Relaxed structures: Ba4In2O

Films of Ba4In2O with (001) faces were cut to different thicknesses. Each has the bulk's composition, and bare surfaces. Indices refer to the conventional cell of the ordered crystal (I41/amd). The in-plane lattice was held at the bulk's, and all atoms relaxed.

The (001) surface of Ba4In2O (I41/amd), 7.6 Å film, relaxed in r2SCAN:
7
Lattice="5.5154 0 0 0 5.5154 0 0 0 18.3361" pbc="T T F"
Ba 2.758 0 6.456
In 0 2.758 6.904
Ba 0 0 9.168
O 2.758 0 9.168
Ba 2.758 2.758 9.168
In 0 2.758 11.432
Ba 2.758 0 11.88

The (001) surface of Ba4In2O (I41/amd), 7.6 Å film, relaxed in PBEsol:
7
Lattice="5.4175 0 0 0 5.4175 0 0 0 18.3361" pbc="T T F"
Ba 2.709 0 6.5
In 0 2.709 6.947
Ba 0 0 9.168
O 2.709 0 9.168
Ba 2.709 2.709 9.168
In 0 2.709 11.389
Ba 2.709 0 11.836

The (001) surface of Ba4In2O (I41/amd), 15.2 Å film, relaxed in r2SCAN:
14
Lattice="5.5154 0 0 0 5.5154 0 0 0 25.9214" pbc="T T F"
Ba 2.758 0 6.308
In 0 2.758 6.789
Ba 0 0 9.012
O 2.758 0 8.981
Ba 2.758 2.758 9.139
Ba 2.758 0 11.724
In 0 2.758 11.804
In 2.758 2.758 14.117
Ba 0 0 14.197
Ba 0 2.758 16.783
O 0 0 16.94
Ba 2.758 0 16.909
In 2.758 2.758 19.132
Ba 0 0 19.614

The (001) surface of Ba4In2O (I41/amd), 15.2 Å film, relaxed in PBEsol:
14
Lattice="5.4175 0 0 0 5.4175 0 0 0 25.9214" pbc="T T F"
Ba 2.709 0 6.431
In 0 2.709 6.908
O 2.709 0 9.025
Ba 0 0 9.092
Ba 2.709 2.709 9.221
Ba 2.709 0 11.754
In 0 2.709 11.82
In 2.709 2.709 14.101
Ba 0 0 14.167
Ba 0 2.709 16.7
Ba 2.709 0 16.829
O 0 0 16.896
In 2.709 2.709 19.014
Ba 0 0 19.49

The (001) surface of Ba4In2O (I41/amd), 22.8 Å film, relaxed in r2SCAN:
21
Lattice="5.5154 0 0 0 5.5154 0 0 0 33.5067" pbc="T T F"
Ba 2.758 0 6.242
In 0 2.758 6.717
Ba 0 0 8.92
O 2.758 0 8.922
Ba 2.758 2.758 9.109
Ba 2.758 0 11.654
In 0 2.758 11.747
In 2.758 2.758 14.042
Ba 0 0 14.07
Ba 0 2.758 16.596
O 0 0 16.753
Ba 2.758 0 16.91
Ba 0 0 19.437
In 2.758 2.758 19.465
In 2.758 0 21.76
Ba 0 2.758 21.853
Ba 2.758 2.758 24.398
Ba 0 0 24.587
O 0 2.758 24.585
In 2.758 0 26.79
Ba 0 2.758 27.265

The (001) surface of Ba4In2O (I41/amd), 22.8 Å film, relaxed in PBEsol:
21
Lattice="5.4175 0 0 0 5.4175 0 0 0 33.5067" pbc="T T F"
Ba 2.709 0 6.421
In 0 2.709 6.885
O 2.709 0 9.022
Ba 0 0 9.06
Ba 2.709 2.709 9.241
Ba 2.709 0 11.747
In 0 2.709 11.818
Ba 0 0 14.109
In 2.709 2.709 14.086
Ba 0 2.709 16.589
O 0 0 16.753
Ba 2.709 0 16.918
Ba 0 0 19.398
In 2.709 2.709 19.421
In 2.709 0 21.689
Ba 0 2.709 21.76
Ba 2.709 2.709 24.266
Ba 0 0 24.446
O 0 2.709 24.485
In 2.709 0 26.622
Ba 0 2.709 27.085
